Relaxed structures: In0.8125Al0.1875As0.1875P0.8125/In0.875Ga0.125As0.8125P0.1875 on InP(001)

Each layer is strained to the substrate's lattice, and an alloy is one quasirandom cell.

A superlattice of the two layers (Al4As24Ga4In40P24), relaxed in r2SCAN:
96
Lattice="8.3226 0 0 0 8.3226 0 0 0 35.679" pbc="T T T"
In 4.235 4.229 0.618
Al 4.244 8.254 0.649
In 8.248 4.195 0.701
In 8.264 8.294 0.68
As 2.112 4.19 2.136
As 2.209 8.281 2.051
P 6.125 8.304 2.109
P 6.207 4.172 2.194
In 2.155 2.055 3.642
In 6.172 2.066 3.613
In 6.181 6.25 3.645
In 2.145 6.259 3.71
P 8.315 2.078 5
P 8.307 6.239 5.043
P 4.176 2.084 5.231
P 4.184 6.233 5.257
Al 4.208 0.002 6.474
In 8.276 0.008 6.462
In 0 4.148 6.501
Al 4.168 4.154 6.523
As 2.179 0.001 7.846
P 6.136 0.002 7.847
P 2.195 4.157 7.881
P 6.133 4.156 7.874
In 6.183 2.064 9.342
In 6.183 6.255 9.34
In 2.135 2.097 9.396
In 2.134 6.222 9.395
P 8.302 2.076 10.761
P 8.303 6.244 10.767
P 4.181 1.982 10.922
P 4.179 6.336 10.929
In 8.273 4.156 12.227
Al 4.207 0.003 12.267
In 8.284 0.003 12.257
In 4.194 4.155 12.285
As 2.19 0.016 13.692
P 6.13 0.006 13.675
P 6.25 4.154 13.747
As 2.056 4.143 13.769
In 6.208 2.074 15.202
In 6.2 6.247 15.176
In 2.104 2.062 15.339
In 2.109 6.258 15.275
P 8.285 6.271 16.633
P 8.268 2.046 16.707
P 4.21 2.172 16.803
P 4.188 6.15 16.752
Ga 4.196 4.185 18.122
In 8.284 4.192 18.1
In 4.228 8.3 18.163
In 8.232 8.283 18.176
As 2.174 4.181 19.528
As 6.145 4.269 19.64
As 2.075 8.313 19.615
P 6.223 8.209 19.74
In 2.094 2.101 21.115
In 6.224 2.059 21.086
Ga 6.176 6.268 21.13
In 2.135 6.233 21.162
As 8.311 2.073 22.648
As 8.212 6.249 22.556
P 4.271 6.262 22.581
As 4.17 2.069 22.672
In 4.191 4.228 24.121
In 8.302 4.186 24.158
In 4.22 8.264 24.178
In 8.268 8.299 24.215
As 2.095 4.177 25.69
As 6.234 4.166 25.723
As 2.102 8.309 25.723
P 6.224 8.316 25.747
In 2.11 2.096 27.296
In 6.22 2.055 27.252
In 2.103 6.229 27.295
In 6.223 6.266 27.254
As 8.301 2.07 28.832
As 8.309 6.247 28.799
As 4.192 2.169 28.909
As 4.178 6.159 28.879
Ga 4.194 4.184 30.343
In 8.297 4.183 30.381
In 4.21 8.308 30.375
In 8.257 8.294 30.394
As 2.204 4.179 31.793
As 6.123 4.27 31.881
P 6.224 8.219 31.929
As 2.08 8.322 31.86
In 6.205 2.045 33.308
Ga 6.16 6.298 33.344
In 2.129 2.097 33.377
In 2.165 6.246 33.413
As 8.204 6.231 34.741
As 8.304 2.098 34.847
P 4.293 6.356 34.854
As 4.195 1.972 34.961
